Relaxed point defects in TaRe2Rh3 (P2/c)

Each is one defect in a periodic cell, named by the atoms that it adds and removes. Nearby atoms may have rearranged, and its site needn't be the most stable one. Unless it was free, the lattice is the bulk crystal's, which may come from another functional.

One Ta vacancy (Re16Rh24Ta7), relaxed in r2SCAN:
47
Lattice="10.4221 0 0.0073 6.0654 4.8036 -6.9644 -12.1308 0 13.9288" pbc="T T T"
Ta 5.852 3.979 -5.222
Ta 11.063 3.988 -5.219
Rh 4.71 3.248 -2.908
Rh 9.919 3.227 -2.909
Re 7.401 3.996 -2.865
Re 12.598 3.976 -2.873
Rh 2.831 1.599 -1.755
Rh 8.033 1.589 -1.735
Rh 6.143 3.231 -0.577
Re 3.448 3.99 -0.589
Re 8.677 3.967 -0.553
Rh 0.911 3.261 -0.543
Re 1.754 0.825 0.596
Re 6.972 0.812 0.591
Rh 4.282 1.566 0.572
Rh 9.5 1.572 0.59
Rh 2.39 3.215 1.741
Ta 4.997 3.974 1.746
Rh 7.605 3.215 1.751
Re -2.182 0.825 2.888
Re 3.023 0.812 2.9
Rh 0.495 1.572 2.902
Rh 5.713 1.566 2.92
Rh -1.338 3.261 4.027
Re 1.318 3.967 4.044
Rh 3.852 3.231 4.068
Re 6.547 3.99 4.08
Ta -0.65 0.819 5.225
Ta 4.573 0.817 5.225
Rh -3.258 1.599 5.239
Rh 1.962 1.589 5.226
Rh -5.137 3.248 6.392
Rh 0.076 3.227 6.401
Re -2.603 3.976 6.365
Re 2.594 3.996 6.356
Rh -1.813 1.563 7.547
Rh 3.45 1.569 7.547
Re -4.342 0.754 7.592
Re 0.922 0.807 7.567
Rh -3.679 3.206 8.706
Rh 1.543 3.206 8.714
Re -8.216 0.754 9.821
Re -3.058 0.807 9.853
Rh -5.586 1.569 9.873
Rh -0.323 1.563 9.873
Ta -6.709 0.817 12.195
Ta -1.486 0.819 12.195

One Re vacancy (Re15Rh24Ta8), relaxed in r2SCAN:
47
Lattice="10.4221 0 0.0073 6.0654 4.8036 -6.9644 -12.1308 0 13.9288" pbc="T T T"
Ta 5.83 4.007 -5.258
Ta 11.073 3.994 -5.226
Rh 4.713 3.239 -2.893
Rh 9.933 3.257 -2.906
Re 7.414 3.982 -2.887
Re 12.603 3.979 -2.879
Rh 2.837 1.583 -1.743
Rh 8.056 1.617 -1.739
Rh 0.926 3.235 -0.561
Rh 6.15 3.231 -0.577
Re 3.439 3.977 -0.572
Re 8.668 4.001 -0.592
Rh 4.309 1.556 0.545
Re 1.767 0.817 0.592
Re 6.988 0.807 0.569
Rh 9.495 1.585 0.587
Rh 7.606 3.208 1.745
Ta 5.035 3.985 1.716
Rh 2.41 3.241 1.753
Ta -0.16 3.962 1.858
Re -2.196 0.806 2.889
Re 2.998 0.844 2.907
Rh 0.49 1.55 2.914
Rh 5.709 1.573 2.913
Rh -1.401 3.224 4.076
Rh 3.805 3.299 4.058
Re 6.518 3.981 4.079
Ta -0.636 0.829 5.231
Ta 4.559 0.824 5.219
Rh -3.26 1.581 5.237
Rh 1.968 1.584 5.235
Rh -5.128 3.225 6.393
Rh 0.061 3.229 6.43
Re -2.624 3.994 6.376
Re 2.606 3.968 6.404
Rh 3.429 1.542 7.55
Re -4.313 0.81 7.567
Re 0.898 0.813 7.562
Rh -1.815 1.555 7.57
Rh -3.649 3.218 8.712
Rh 1.53 3.196 8.735
Re -3.062 0.731 9.853
Re -8.237 0.802 9.873
Rh -5.556 1.605 9.854
Rh -0.367 1.563 9.89
Ta -6.627 0.725 12.12
Ta -1.511 0.826 12.218

One Rh vacancy (Re16Rh23Ta8), relaxed in r2SCAN:
47
Lattice="10.4221 0 0.0073 6.0654 4.8036 -6.9644 -12.1308 0 13.9288" pbc="T T T"
Ta 11.04 4.013 -5.209
Ta 5.891 4.098 -5.201
Rh 9.934 3.227 -2.896
Rh 4.712 3.251 -2.914
Re 7.398 3.952 -2.879
Re 12.596 3.985 -2.886
Rh 2.83 1.596 -1.759
Rh 8.025 1.581 -1.746
Rh 0.943 3.224 -0.559
Rh 6.151 3.242 -0.576
Re 3.474 3.998 -0.603
Re 8.682 4 -0.567
Re 1.768 0.828 0.59
Re 6.968 0.804 0.589
Rh 4.296 1.575 0.555
Rh 9.484 1.57 0.575
Rh 2.418 3.197 1.745
Ta 5.004 3.998 1.735
Rh 7.607 3.194 1.752
Ta -0.179 3.92 1.786
Re -2.228 0.833 2.897
Re 2.871 0.831 2.9
Rh 5.688 1.565 2.915
Rh -1.357 3.191 4.05
Rh 3.856 3.231 4.053
Re 1.344 3.98 4.077
Re 6.533 3.99 4.077
Ta -0.581 0.839 5.176
Ta 4.569 0.813 5.214
Rh -3.258 1.599 5.229
Rh 1.988 1.604 5.252
Rh -5.131 3.229 6.397
Rh 0.087 3.236 6.383
Re -2.607 3.989 6.378
Re 2.619 3.979 6.403
Re 0.898 0.819 7.546
Rh -1.774 1.568 7.516
Re -4.312 0.801 7.554
Rh 3.446 1.566 7.569
Rh -3.661 3.193 8.702
Rh 1.545 3.217 8.715
Re -8.236 0.804 9.847
Re -3.027 0.816 9.852
Rh -5.56 1.56 9.875
Rh -0.344 1.574 9.87
Ta -6.71 0.81 12.183
Ta -1.491 0.815 12.194
